Relaxed point defects in SrCa3Se4 (Pm-3m)

Each is one defect in a periodic cell, named by the atoms that it adds and removes. Nearby atoms may have rearranged, and its site needn't be the most stable one. Unless it was free, the lattice is the bulk crystal's, which may come from another functional.

One Se vacancy (Ca18Se23Sr6, charge +2), relaxed in r2SCAN+rVV10:
47
Lattice="-6.0036 -6.0036 6.0036 -6.0036 6.0036 6.0036 -6.0036 0 -12.0072" pbc="T T T"
Se -5.959 0.05 -9.006
Ca -9.006 -3.002 -6.262
Se -9.004 -0.054 -5.961
Sr -6.006 0 -6.007
Se -11.992 3.001 -5.997
Ca -9.021 3.001 -6.015
Se -11.952 -3.002 -5.944
Ca -12.248 -3.003 -2.997
Se -11.964 -0.051 -3.002
Se -6.053 -0.051 -3.009
Ca -2.988 0.001 -2.986
Ca -9.008 0.187 -3.006
Ca -12.024 3 -3.027
Se -9.008 3.001 -3.005
Se -9.011 -5.951 -0.05
Se -6.065 -3.003 -0.067
Se -9.011 -0.054 -0.051
Se -11.975 -3.003 -0.032
Sr -12.01 -0.002 -0.004
Sr -6.003 -0.001 -0.001
Se -3.004 -0.001 -0.004
Sr -0.005 0 -0.007
Se -15.009 0.053 0.043
Se -12.045 3.001 0.023
Ca -8.995 3.001 0.006
Se -6.023 3.001 -0.017
Ca -9.012 -3.003 0.249
Ca -11.995 -3.002 3.017
Ca -6.005 -3.002 3.001
Ca -15.011 -0.189 2.999
Se -12.056 0.05 2.995
Ca -8.992 -0.002 3.017
Se -6.008 -0.019 2.998
Ca -3.023 -0.003 2.978
Ca -11.769 3.001 2.99
Se -8.943 3.001 2.975
Ca -6.005 3.001 2.997
Se -3.066 3.001 3.022
Se -9.014 -3.002 3.08
Ca -9.023 -3.003 6.026
Sr -12.009 -0.001 6.002
Se -9.008 -0.001 5.999
Sr -6.007 -0.001 5.998
Ca -8.995 3.002 5.973
Se -9.001 3.001 8.918
Se -12.01 0.017 9.001
Ca -9.025 0.002 8.983

One Se vacancy (Ca18Se23Sr6, charge +1, atomic moments summing to 0.2 μB), relaxed in r2SCAN+rVV10:
47
Lattice="-6.0036 -6.0036 6.0036 -6.0036 6.0036 6.0036 -6.0036 0 -12.0072" pbc="T T T"
Se -5.982 0.022 -9.009
Ca -9.01 -3.003 -6.11
Se -11.984 -3.003 -5.981
Se -9.009 -0.025 -5.984
Sr -6.007 -0.001 -6.008
Se -12.003 3.001 -6
Ca -9.011 3.001 -6.012
Ca -12.114 -3.002 -3.004
Se -11.987 -0.023 -3.006
Se -6.03 -0.023 -3.006
Ca -2.998 -0.003 -2.998
Ca -9.008 0.085 -3.005
Ca -12.015 3.001 -3.009
Se -9.008 3.001 -3.006
Se -9.007 -5.98 -0.027
Se -11.991 -3.003 -0.02
Se -6.032 -3.003 -0.03
Se -15.013 0.023 0.018
Sr -12.01 -0.001 -0.004
Se -9.008 -0.024 -0.026
Sr -6.005 -0.005 -0.004
Se -3.005 -0.001 -0.004
Se -12.029 3.001 0.012
Ca -9.006 3.001 0
Se -6.013 3.001 -0.013
Ca -9.007 -3.002 0.1
Ca -12.005 -3.002 3
Se -9.016 -3.003 3.021
Ca -6.006 -3.003 2.998
Ca -15.011 -0.086 2.998
Se -12.033 0.021 2.997
Ca -9.002 0.002 3.006
Se -6.006 -0.009 2.998
Ca -3.01 0.002 2.99
Ca -11.905 3.001 2.997
Se -8.991 3.001 2.984
Ca -6.006 3.001 2.998
Se -3.021 3.001 3.012
Sr -6.008 -6 6
Ca -9.009 -3.003 6.012
Sr -12.009 0.004 6
Se -9.008 -0.001 5.999
Sr -6.008 -0.005 5.999
Ca -9.008 3.001 5.989
Se -12.01 0.007 9.002
Ca -9.014 -0.003 8.993
Se -9 3.001 8.979

One Ca vacancy (Ca17Se24Sr6, charge -2), relaxed in r2SCAN+rVV10:
47
Lattice="-6.0036 -6.0036 6.0036 -6.0036 6.0036 6.0036 -6.0036 0 -12.0072" pbc="T T T"
Se -6.004 -0.105 -9.008
Ca -8.952 0.05 -9.004
Sr -6.009 0.046 -6.052
Sr -12.001 -5.959 -5.961
Ca -9.049 -2.996 -5.967
Sr -12.001 -0.038 -5.963
Se -9.005 0.005 -6.007
Ca -8.961 3.007 -6.046
Se -8.912 -2.998 -3.004
Ca -6.012 -2.998 -3.017
Ca -14.956 -0.044 -3.001
Ca -9.057 -0.044 -3.01
Se -5.99 -0.001 -3.003
Ca -3.001 0.016 -3.005
Se -12.007 0.116 -3.005
Ca -12.007 3.007 -3.005
Se -8.991 3.005 -2.996
Ca -6.01 3.006 -2.994
Ca -9.071 -2.997 -0.058
Se -9.002 -6.003 0.002
Se -5.998 -2.998 -0.005
Se -15.008 0.006 -0.004
Sr -12.011 -0.037 -0.047
Se -9.002 0.008 0.002
Sr -6.004 0.004 -0.003
Se -3.004 0.001 -0.009
Se -12.001 3.006 0.024
Ca -9.022 3.006 -0.019
Se -6.008 3.006 -0.002
Se -12.01 -2.998 0.141
Se -9.005 -2.998 2.998
Ca -5.997 -2.998 2.987
Se -3.016 -2.998 2.99
Se -11.995 0.01 3.002
Ca -9.005 -0.009 2.999
Se -6.016 0.009 2.995
Ca -15.061 0.051 2.994
Se -9.005 3.006 2.999
Ca -5.994 3.006 3.011
Se -3.094 3.005 2.998
Se -5.999 -2.998 5.855
Sr -12.006 0.004 6.001
Se -9.007 0.008 5.994
Ca -8.988 3.005 6.017
Se -6.008 3.005 5.973
Ca -8.939 -2.998 6.056
Se -12.02 -0.001 9

One Ca vacancy (Ca17Se24Sr6, charge -1, atomic moments summing to 0.6 μB), relaxed in r2SCAN+rVV10:
47
Lattice="-6.0036 -6.0036 6.0036 -6.0036 6.0036 6.0036 -6.0036 0 -12.0072" pbc="T T T"
Se -6.002 -0.102 -9.009
Ca -8.972 0.051 -9.009
Sr -12.006 -5.959 -5.982
Ca -9.046 -2.995 -5.967
Sr -12.005 -0.034 -5.979
Se -9.005 0.005 -6.007
Sr -6.005 0.043 -6.034
Se -3.004 -0.002 -6.005
Ca -8.963 3.006 -6.047
Se -8.921 -2.999 -3.009
Ca -6.009 -2.999 -3.008
Ca -14.979 -0.042 -3.006
Ca -9.037 -0.044 -3.004
Se -5.998 -0.003 -3.011
Ca -3.001 0.017 -3.005
Se -12.008 0.11 -3.004
Ca -12.007 3.006 -3.005
Se -9.004 3.005 -3.001
Ca -6.004 3.005 -2.987
Ca -9.054 -2.998 -0.053
Se -5.999 -2.998 -0.004
Se -15.008 0.005 -0.004
Sr -12.007 -0.036 -0.027
Se -9.007 0.009 -0.002
Sr -6.004 0.004 -0.004
Se -2.999 0 -0.005
Se -12.006 3.004 0
Ca -9.007 3.005 -0.013
Se -6.007 3.006 -0.003
Se -12.014 -3 0.119
Se -9.005 -2.998 2.998
Ca -6.002 -2.996 2.98
Se -3.002 -2.998 2.995
Ca -15.039 0.049 2.999
Se -12.001 0.006 2.994
Ca -9.005 -0.009 2.999
Se -6.008 0.012 3.004
Se -9.005 3.006 2.999
Ca -5.997 3.008 3.001
Se -3.085 3.006 3.003
Se -5.996 -2.996 5.878
Ca -8.956 -2.997 6.05
Sr -12.006 0.004 6.001
Se -9.001 0.01 5.998
Ca -9.003 3.006 6.01
Se -6.003 3.008 5.997
Se -12.013 0.003 9.007

One interstitial Se atom (Ca18Se25Sr6, charge -1, atomic moments summing to 0.6 μB), relaxed in r2SCAN+rVV10:
49
Lattice="-6.0036 -6.0036 6.0036 -6.0036 6.0036 6.0036 -6.0036 0 -12.0072" pbc="T T T"
Se -6.208 -0.2 -8.966
Ca -8.98 -3.004 -6.275
Ca -9.05 2.941 -6.056
Se -9.037 -0.037 -6.031
Sr -6.028 -0.033 -6.023
Sr -11.95 -5.935 -5.937
Se -9.927 -3.809 -3.907
Se -5.896 0.091 -3.059
Ca -12.307 -3 -3.001
Se -12.033 -0.037 -3.038
Ca -2.984 0.007 -2.995
Ca -9.019 0.099 -3.018
Ca -12.053 2.94 -3.041
Se -9.028 2.969 -3.028
Ca -6.008 2.994 -3.022
Se -8.33 -2.444 -2.35
Se -14.972 -0.194 -0.199
Sr -6.062 -0.077 -0.078
Se -12.037 -3.039 -0.029
Sr -12.024 -0.034 -0.026
Se -3.013 -0.027 -0.028
Se -12.014 2.967 -0.013
Ca -9.019 2.996 -0.003
Se -6.054 2.972 -0.03
Se -9.027 5.983 -0.012
Se -5.886 -3.057 0.082
Se -9.054 0.09 0.1
Ca -9.031 -3.024 0.189
Ca -3.082 -0.064 2.943
Se -3.138 2.933 2.939
Se -9.046 -2.997 3.033
Ca -6.04 -3.025 2.964
Ca -15.007 -0.171 3.001
Se -12.019 -0.021 2.985
Ca -9.01 -0.012 3.009
Se -6.039 -0.013 2.953
Ca -11.789 2.978 2.993
Se -8.933 3.006 2.998
Ca -6.031 2.984 2.981
Se -6.238 -2.966 5.81
Ca -9.091 -3.037 5.959
Sr -12.032 -0.015 5.997
Se -9.034 -0.019 5.972
Sr -6.029 -0.028 5.966
Ca -8.988 2.991 5.983
Se -6.019 2.995 5.976
Ca -9.058 -0.049 8.934
Se -9.041 2.931 8.901
Se -12.032 -0.029 9.012

One interstitial Sr atom (Ca18Se24Sr7, charge +2), relaxed in r2SCAN+rVV10:
49
Lattice="-6.0036 -6.0036 6.0036 -6.0036 6.0036 6.0036 -6.0036 0 -12.0072" pbc="T T T"
Se -6.131 -0.072 -8.983
Ca -8.704 -2.721 -6.373
Se -8.991 0.045 -6.024
Sr -5.958 0.061 -5.979
Ca -9.063 2.968 -5.969
Sr -10.418 -4.413 -4.407
Ca -11.971 2.968 -3.058
Se -12.027 0.043 -2.997
Ca -8.981 0.011 -2.972
Se -5.997 -0.002 -3.009
Ca -3.03 -0.007 -3.001
Se -8.985 2.931 -2.987
Ca -5.938 2.947 -2.97
Se -8.814 -2.876 -2.811
Ca -12.38 -2.722 -2.702
Se -14.995 -0.072 -0.117
Se -5.996 -3.019 -0.01
Se -9.026 -0.006 0.019
Sr -6.054 -0.022 -0.012
Se -3.087 -0.007 -0.021
Sr -11.987 0.062 0.037
Se -11.933 3.049 -0.037
Se -6.027 2.99 -0.011
Se -12.043 -2.956 0.072
Ca -8.98 -2.986 0.091
Ca -8.975 2.95 0.055
Se -8.977 5.989 0.061
Ca -6.026 -3.01 2.924
Ca -3.099 0.047 2.932
Se -8.995 -3.021 3.021
Se -11.925 -0.016 3.013
Ca -8.969 -0.026 3.007
Se -6.017 -0.024 2.994
Ca -11.918 3.025 3.021
Se -8.991 2.989 3.003
Ca -6.058 2.961 2.964
Se -3.124 3.03 3.007
Ca -14.688 -0.317 3.305
Sr -6.217 5.805 5.815
Se -6.104 -3.018 5.903
Ca -9.044 2.961 5.95
Ca -9.082 -3.014 5.981
Sr -11.957 -0.007 6.011
Se -8.982 -0.027 5.989
Sr -5.998 -0.038 5.991
Se -6.017 2.925 5.991
Ca -9.07 0.047 8.919
Se -8.997 3.028 8.888
Se -12.029 -0.008 8.953

One interstitial Sr atom (Ca18Se24Sr7, charge +1, atomic moments summing to 0.3 μB), relaxed in r2SCAN+rVV10:
49
Lattice="-6.0036 -6.0036 6.0036 -6.0036 6.0036 6.0036 -6.0036 0 -12.0072" pbc="T T T"
Se -6.126 -0.093 -8.985
Ca -8.717 -2.732 -6.355
Se -8.993 0.046 -6.023
Sr -5.96 0.056 -5.986
Ca -9.057 2.966 -5.97
Sr -10.413 -4.423 -4.403
Ca -11.975 2.966 -3.054
Se -12.026 0.045 -2.997
Ca -8.976 0.014 -2.968
Se -5.99 0 -3.01
Ca -3.028 -0.004 -3.001
Se -8.987 2.927 -2.987
Ca -5.951 2.956 -2.977
Se -8.817 -2.86 -2.82
Ca -12.367 -2.732 -2.714
Se -14.996 -0.092 -0.115
Se -5.994 -3.017 -0.006
Se -9.028 -0.003 0.023
Sr -6.055 -0.019 -0.014
Se -3.087 -0.004 -0.019
Sr -11.994 0.056 0.036
Se -11.934 3.044 -0.034
Ca -8.981 2.959 0.043
Se -6.022 2.99 -0.008
Se -12.04 -2.96 0.071
Ca -8.99 -2.986 0.079
Se -8.978 5.993 0.066
Ca -6.019 -3.008 2.934
Ca -3.095 0.038 2.938
Se -8.996 -3.015 3.019
Se -11.923 -0.012 3.013
Ca -8.973 -0.021 3.004
Se -6.018 -0.022 2.99
Ca -11.929 3.023 3.012
Se -8.994 2.993 3.004
Ca -6.052 2.966 2.97
Se -3.119 3.023 3.007
Ca -14.694 -0.312 3.301
Sr -6.211 5.814 5.818
Se -6.097 -3.003 5.911
Ca -9.073 -3.011 5.988
Sr -11.965 -0.008 6.004
Se -8.99 -0.024 5.985
Sr -6.002 -0.034 5.99
Se -6.015 2.927 5.992
Ca -9.036 2.966 5.957
Se -12.029 -0.004 8.948
Ca -9.066 0.039 8.919
Se -8.998 3.02 8.895

One interstitial Ca atom (Ca19Se24Sr6, charge +2), loosely relaxed in r2SCAN+rVV10:
49
Lattice="-6.0036 -6.0036 6.0036 -6.0036 6.0036 6.0036 -6.0036 0 -12.0072" pbc="T T T"
Se -6.062 -0.021 -9.007
Ca -8.734 -2.735 -6.313
Se -8.984 0.056 -6.03
Sr -5.96 0.063 -5.985
Ca -9.051 2.983 -5.969
Ca -10.451 -4.453 -4.443
Ca -8.992 0.007 -2.983
Se -6.013 -0.015 -3.011
Ca -3.035 -0.013 -3.004
Se -12.032 0.053 -2.992
Se -8.986 2.935 -2.986
Ca -11.973 2.982 -3.049
Ca -5.947 2.952 -2.967
Se -8.915 -2.945 -2.911
Ca -12.315 -2.736 -2.725
Se -15.019 -0.022 -0.052
Se -6.012 -3.022 -0.02
Se -9.031 -0.017 0.004
Sr -6.056 -0.022 -0.01
Se -3.086 -0.004 -0.014
Sr -11.996 0.062 0.033
Ca -8.972 2.955 0.047
Se -6.016 2.987 -0.005
Se -11.936 3.054 -0.037
Se -12.04 -2.951 0.073
Ca -8.989 -2.993 0.07
Se -8.978 5.992 0.058
Ca -6.019 -3.009 2.933
Ca -3.079 0.049 2.944
Se -8.99 -3.024 3.021
Se -11.931 -0.014 3.009
Ca -8.97 -0.026 3.005
Se -6.009 -0.028 3
Ca -11.944 3.015 3.013
Se -8.999 2.986 3.003
Ca -6.049 2.96 2.966
Se -3.096 3.038 3.018
Ca -14.719 -0.286 3.279
Sr -6.218 5.799 5.811
Ca -9.065 -3.012 5.991
Se -6.04 -3.037 5.961
Sr -11.962 -0.013 6.003
Se -8.98 -0.029 5.996
Sr -5.995 -0.04 5.996
Se -6.011 2.924 5.997
Ca -9.046 2.96 5.955
Ca -9.058 0.047 8.938
Se -8.99 3.037 8.909
Se -12.023 -0.003 8.951

Se in place of one Sr atom (Ca18Se25Sr5, charge -4), relaxed in r2SCAN+rVV10:
48
Lattice="-6.0036 -6.0036 6.0036 -6.0036 6.0036 6.0036 -6.0036 0 -12.0072" pbc="T T T"
Se -5.647 -0.301 -8.608
Ca -8.992 -3.003 -6.078
Se -8.936 0.075 -6.046
Sr -11.962 0.205 -6.045
Ca -9.054 3.087 -6.04
Sr -5.972 -0.02 -5.869
Ca -11.991 -3.273 -3.282
Ca -9.04 -0.043 -3.073
Ca -11.947 2.991 -3.058
Se -8.97 -3.03 -3.027
Ca -15.053 -0.002 -2.952
Se -12 -0.025 -3.035
Se -6.076 -0.028 -2.966
Ca -2.924 -0.048 -3.01
Se -8.926 2.93 -3.014
Ca -5.963 2.956 -2.999
Se -3.432 -0.29 -0.319
Ca -9.026 -3.056 -0.031
Se -6.077 -3.06 -0.026
Se -11.988 -3.03 0.012
Se -15.026 0.03 0.006
Sr -12.076 -0.045 -0.043
Se -9.109 -0.045 -0.036
Sr -6.176 -0.016 0.01
Ca -9.009 3 -0.04
Se -6.015 2.977 -0.026
Se -11.981 2.94 0.074
Se -0.932 0.849 0.933
Ca -2.782 0.002 2.762
Se -5.996 0.078 2.945
Se -8.998 2.932 2.926
Se -8.98 -3.024 2.967
Ca -5.926 -3.004 2.984
Ca -14.959 -0.052 2.967
Se -11.949 -0.042 3.002
Ca -8.959 -0.04 3.013
Ca -11.984 2.987 3.021
Ca -5.966 3.095 3.048
Se -5.73 -2.592 5.726
Ca -8.948 2.997 5.945
Ca -8.723 -3.267 5.991
Se -14.938 -0.019 6.042
Sr -11.944 -0.043 6.037
Se -8.966 -0.022 5.98
Se -5.983 3.156 5.98
Se -8.93 2.987 8.931
Se -9.044 -2.92 9.044
Se -11.985 0.03 9.012

Se in place of one Ca atom (Ca17Se25Sr6, charge +2), relaxed in r2SCAN+rVV10:
48
Lattice="-6.0036 -6.0036 6.0036 -6.0036 6.0036 6.0036 -6.0036 0 -12.0072" pbc="T T T"
Se -6.004 0.243 -9.012
Ca -8.999 -3.004 -6.017
Se -9.005 -0.001 -6.009
Sr -6.003 -0.003 -5.992
Se -11.995 3 -5.965
Ca -9.011 3.001 -5.998
Se -11.996 -3.004 -5.732
Se -14.749 -3.003 -3.006
Se -12.01 -3 -3.006
Se -9.256 -3.004 -3.008
Se -12.007 -0.257 -3.008
Ca -8.99 0.002 -3.006
Se -6.021 0.007 -3.013
Ca -3.003 0.005 -3.006
Se -14.984 3 -3
Ca -12.007 3.009 -3.007
Se -9.031 2.999 -3.013
Ca -5.999 3 -2.896
Se -12.019 -3.003 -0.281
Se -6.016 -3.003 -0.057
Se -12.019 3.001 -0.05
Se -9.008 -6.001 -0.008
Ca -9.004 -3.003 -0.002
Se -15.009 -0.002 -0.006
Sr -12.008 0.002 0.012
Se -9.009 -0.006 -0.008
Sr -6.003 -0.001 -0.005
Se -2.998 0.003 -0.001
Ca -9.005 3.001 -0.005
Se -5.991 3 0.049
Ca -6.007 -3.003 2.887
Se -9.005 -3.003 2.996
Ca -14.995 -0.005 2.998
Se -12.025 -0.011 2.99
Ca -9.005 -0.008 2.997
Se -5.986 -0.009 3.003
Ca -3.016 -0.006 2.996
Ca -11.932 3.001 2.979
Se -9.008 3 2.997
Ca -6.089 2.999 3.014
Ca -9.008 -3.004 5.994
Sr -12.007 -0.002 5.999
Se -9.002 -0.006 6.003
Sr -6.003 0.002 5.981
Ca -9.006 3 5.999
Se -11.99 0.006 9.008
Ca -9.02 0.004 9
Sr -12.006 -0.005 11.986

Se in place of one Ca atom (Ca17Se25Sr6, charge -2), loosely relaxed in r2SCAN+rVV10:
48
Lattice="-6.0036 -6.0036 6.0036 -6.0036 6.0036 6.0036 -6.0036 0 -12.0072" pbc="T T T"
Se -5.454 -0.473 -9.006
Se -6.871 1.527 -9.011
Sr -6.038 0.148 -6.165
Ca -9.054 -2.956 -5.954
Sr -12.027 0.006 -5.966
Se -9.04 0.023 -5.993
Ca -8.95 3.05 -6.037
Sr -12.033 -5.867 -5.847
Se -5.994 0.034 -3.055
Se -8.888 -2.978 -2.991
Ca -5.992 -2.931 -3.031
Ca -14.996 0.037 -2.977
Se -12.019 -0.017 -3.003
Ca -9.041 -0.035 -3.018
Ca -3.012 0.06 -3.008
Ca -12.025 2.807 -3.006
Se -8.971 2.992 -2.997
Se -8.986 -5.95 0.02
Ca -9.079 -2.956 -0.039
Se -6.001 -2.957 -0.018
Sr -12.004 0.008 -0.041
Sr -6.029 0.047 -0.047
Se -3.045 0.015 -0.024
Se -14.996 0.063 -0.007
Se -9.01 0.051 -0.004
Se -6.014 3.047 0.024
Se -12.017 3.052 0.015
Ca -9.039 3.063 -0.034
Se -11.997 -2.916 0.247
Ca -6.025 -2.979 2.941
Se -9.003 -2.964 3.021
Se -2.999 -2.954 2.977
Ca -9.002 0.022 3.003
Ca -3.193 0.02 3.006
Ca -14.756 0.108 2.997
Se -11.899 0.055 3.03
Se -6.089 0.064 2.973
Se -9.029 3.049 2.989
Ca -6.087 3.068 3.025
Se -3.239 3.157 3.012
Ca -11.989 -2.985 3.066
Se -5.975 -2.921 5.756
Se -9.014 0.047 6.01
Ca -8.993 3.042 5.997
Se -6.021 3.046 5.983
Ca -8.908 -2.973 6.078
Sr -11.996 0.041 6.051
Se -12.037 0.049 9.058

Se in place of one Ca atom (Ca17Se25Sr6, charge -4), relaxed in r2SCAN+rVV10:
48
Lattice="-6.0036 -6.0036 6.0036 -6.0036 6.0036 6.0036 -6.0036 0 -12.0072" pbc="T T T"
Ca -8.739 0.299 -9.018
Se -5.696 -0.59 -8.849
Sr -5.985 0.056 -6.068
Ca -9.021 -2.95 -6.008
Sr -11.973 -0.009 -5.987
Se -8.967 0.059 -5.998
Ca -9.014 3.061 -6.011
Sr -12.004 -5.783 -5.765
Se -12.838 -3.79 -3.707
Se -8.895 -3.001 -2.99
Ca -6.034 -2.999 -3.025
Se -11.98 -0.053 -2.982
Ca -9.039 -0.064 -3.007
Se -5.987 -0.007 -3.006
Ca -3.009 0.074 -2.972
Ca -12.018 2.768 -3.017
Se -8.915 2.91 -2.984
Ca -15.025 0.021 -2.942
Ca -5.972 2.997 -2.938
Se -6.015 -2.986 -0.091
Se -8.972 -5.989 0.041
Ca -9.086 -2.989 -0.049
Sr -12.007 -0.052 -0.025
Se -9.002 0.006 0.016
Sr -5.993 0.042 -0.001
Se -3.038 -0.034 -0.049
Ca -9.044 3.016 -0.039
Se -6.058 3.023 0.024
Se -14.985 0.06 0.056
Se -12.006 2.968 0.069
Se -12.003 -2.989 0.206
Ca -5.991 -2.94 2.788
Se -9.005 -2.969 3.001
Ca -14.991 0.012 3.029
Se -11.971 0.002 3.04
Ca -8.993 -0.021 3.029
Se -6.047 0.094 2.962
Se -9.126 3.016 2.999
Ca -6.264 3.068 3.049
Se -3.614 3.286 3.244
Se -5.776 -2.841 5.448
Se -8.99 0.016 6.027
Ca -8.983 3.03 6.04
Se -6.082 3.034 6.04
Sr -11.976 -0.005 6.056
Ca -8.67 -2.996 6.366
Se -12.108 0.101 9.039
Se -8.973 3.027 8.952

Se in place of one Ca atom (Ca17Se25Sr6, charge -1, atomic moments summing to 0.6 μB), relaxed in r2SCAN+rVV10:
48
Lattice="-6.0036 -6.0036 6.0036 -6.0036 6.0036 6.0036 -6.0036 0 -12.0072" pbc="T T T"
Se -5.549 -0.307 -9.002
Sr -12 -5.937 -5.973
Sr -12.015 -0.007 -5.959
Se -9.009 0.032 -6.024
Sr -6.001 0.063 -6.031
Ca -8.989 3.049 -6.01
Ca -9.039 -2.969 -5.943
Se -12.861 -4.26 -3.005
Se -8.885 -2.977 -3
Ca -5.989 -2.954 -3.017
Se -12.01 0.03 -3.005
Ca -9.043 -0.031 -3.009
Se -5.988 0.025 -3.009
Ca -14.979 0.074 -2.99
Ca -3.005 0.054 -3.004
Ca -12.024 2.863 -3
Se -8.987 3.018 -3.002
Ca -6.003 3.006 -2.974
Ca -9.052 -2.976 -0.059
Sr -11.994 -0.01 -0.05
Se -8.981 -5.97 0.01
Se -5.999 -2.97 -0.001
Se -14.99 0.05 -0.003
Se -9.001 0.032 -0.004
Sr -6.015 0.032 -0.012
Se -3.009 0.031 0.019
Se -12.009 3.03 0.001
Ca -9.025 3.037 -0.03
Se -6.017 3.033 0.004
Se -12.03 -2.979 0.135
Se -9.018 -2.97 2.997
Ca -6.033 -2.986 2.97
Se -3.015 -2.935 3.004
Se -11.901 0.02 3.001
Ca -8.993 0.019 2.999
Se -6.061 0.039 3.004
Ca -3.148 0.042 3.01
Ca -14.767 0.1 2.996
Se -9.031 3.047 2.997
Ca -6.103 3.051 3.012
Se -6.013 -2.975 5.864
Ca -8.974 -2.96 6.031
Sr -11.99 0.03 6.023
Se -9.007 0.045 6.004
Ca -9.008 3.034 6.011
Se -6.026 3.033 5.999
Se -9.255 -2.808 9.01
Se -12.035 0.042 9.019

Se in place of one Ca atom (Ca17Se25Sr6, charge -3, atomic moments summing to 0.6 μB), relaxed in r2SCAN+rVV10:
48
Lattice="-6.0036 -6.0036 6.0036 -6.0036 6.0036 6.0036 -6.0036 0 -12.0072" pbc="T T T"
Se -5.605 -0.53 -8.967
Ca -8.98 0.061 -9.008
Sr -6.002 0.121 -6.159
Ca -8.946 3.05 -6.071
Ca -9.013 -2.958 -5.967
Sr -11.983 0.02 -5.986
Se -8.989 0.037 -6.011
Sr -12.019 -5.828 -5.799
Se -13.014 -4.006 -3.3
Se -5.989 0.001 -3.051
Se -8.902 -3.007 -2.993
Ca -6.024 -2.977 -3.026
Ca -9.035 -0.062 -3.017
Se -12.004 -0.032 -3.008
Ca -15.016 0.099 -2.961
Ca -3.017 0.074 -2.996
Ca -11.975 2.8 -3.026
Se -8.909 2.912 -3.01
Se -8.975 -5.981 0.022
Ca -9.065 -2.982 -0.036
Se -6.002 -2.98 -0.042
Sr -12 -0.016 -0.039
Se -9 0.018 0.006
Sr -6.006 0.038 -0.036
Se -3.036 -0.023 -0.042
Se -14.988 0.065 0.023
Se -12.003 3.018 0.03
Ca -9.033 3.027 -0.05
Se -6.04 3.023 0.027
Se -11.979 -2.946 0.227
Ca -6.012 -2.952 2.888
Se -8.991 -2.966 3.034
Se -2.982 -2.953 2.966
Ca -14.892 0.012 3.006
Se -11.942 0.02 3.032
Ca -8.997 -0.017 3.021
Se -6.035 0.074 2.965
Se -9.098 3.021 2.99
Ca -6.226 3.071 3.024
Ca -11.965 -3.003 3.07
Se -3.528 3.352 3.124
Se -5.859 -2.881 5.643
Se -8.983 0.022 6.02
Ca -8.987 3.025 6.012
Se -6.049 3.047 5.992
Sr -11.974 0.004 6.058
Ca -8.71 -3.03 6.357
Se -12.1 0.103 9.059

Sr in place of one Se atom (Ca18Se23Sr7, charge +2), loosely relaxed in r2SCAN+rVV10:
48
Lattice="-6.0036 -6.0036 6.0036 -6.0036 6.0036 6.0036 -6.0036 0 -12.0072" pbc="T T T"
Se -6.08 -0.044 -8.997
Ca -8.998 -3.168 -6.276
Sr -6.005 -0.056 -6.005
Se -11.985 2.944 -5.988
Ca -9.023 3.053 -6.043
Se -11.96 -3.049 -5.945
Se -9.005 -0.114 -5.817
Ca -12.291 -3.183 -2.995
Sr -9.066 -1.863 -2.994
Se -11.818 -0.111 -3.003
Se -6.192 -0.108 -3.004
Ca -2.986 -0.066 -2.956
Ca -8.981 0.905 -3.011
Ca -12.053 3.042 -3.024
Se -9.005 3.48 -3.007
Se -9.009 -0.115 -0.192
Se -15 -0.036 -0.077
Se -11.988 -3.056 -0.017
Se -6.04 -3.051 -0.046
Sr -12.009 -0.053 -0.003
Sr -6.006 -0.054 0
Se -3.013 -0.062 -0.003
Se -12.014 2.947 -0.001
Se -6.029 2.943 -0.019
Ca -8.992 3.049 0.033
Se -9.017 5.966 0.071
Ca -8.991 -3.173 0.279
Ca -6.003 -3.071 3.003
Ca -11.957 -2.95 3.018
Ca -8.963 -0.069 3.02
Se -6.008 -0.08 3.001
Ca -3.052 -0.075 2.979
Se -11.935 -0.035 2.989
Ca -15.01 0.268 3
Ca -11.77 2.84 2.99
Se -8.941 2.934 2.985
Ca -6.015 2.949 3
Se -3.094 2.932 3.016
Se -9.008 -3.067 3.101
Ca -9.023 -3.064 6.032
Sr -12.009 -0.053 6.001
Se -9 -0.065 6.004
Sr -6.006 -0.054 6.001
Ca -8.991 2.939 5.975
Sr -6.006 5.951 6.003
Se -9.004 2.935 8.91
Ca -9.029 -0.065 8.957
Se -12.011 -0.044 9.004

Sr in place of one Se atom (Ca18Se23Sr7, charge +4), loosely relaxed in r2SCAN+rVV10:
48
Lattice="-6.0036 -6.0036 6.0036 -6.0036 6.0036 6.0036 -6.0036 0 -12.0072" pbc="T T T"
Se -5.8 0.203 -8.991
Ca -8.85 -2.852 -6.625
Se -8.979 -0.066 -5.96
Sr -12.004 0.009 -6.004
Sr -5.969 0.028 -5.985
Se -11.981 3.013 -5.985
Ca -9.065 2.957 -5.965
Se -11.793 -2.989 -5.782
Sr -9.758 -3.736 -3.754
Ca -11.978 2.962 -3.072
Se -11.964 -0.06 -2.976
Se -6.032 -0.074 -3.002
Ca -2.972 0.013 -2.967
Ca -8.963 0.103 -2.96
Se -8.996 2.823 -2.999
Ca -5.936 2.941 -2.958
Ca -12.605 -2.848 -2.828
Se -6.075 -2.998 -0.093
Se -8.987 -5.935 -0.028
Se -11.994 -2.974 -0.015
Se -9.006 -0.087 -0.029
Sr -11.989 0.027 0.033
Sr -5.997 0.002 0.009
Se -2.994 0.046 0.007
Sr -0.031 -0.013 -0.024
Ca -8.984 2.934 0.033
Se -12.041 3.03 -0.008
Se -6.048 3.009 -0.018
Se -14.995 0.208 0.207
Ca -8.986 -2.994 0.329
Ca -6.006 -2.984 2.933
Ca -3.08 0.052 2.93
Ca -8.972 -0.016 3.039
Se -6.003 -0.03 3.015
Se -12.033 0.057 3.019
Ca -11.734 3.012 2.998
Se -8.956 3.003 2.951
Ca -6.094 3.013 2.991
Se -8.984 -3.003 3.131
Se -3.257 3.049 3.062
Ca -14.817 -0.539 3.192
Ca -8.994 3.016 5.876
Ca -9.091 -2.984 6.041
Sr -11.979 0.008 6.03
Se -8.984 -0.008 6.008
Se -8.97 3.046 8.722
Ca -9.073 0.062 8.931
Se -11.999 0.066 9.023
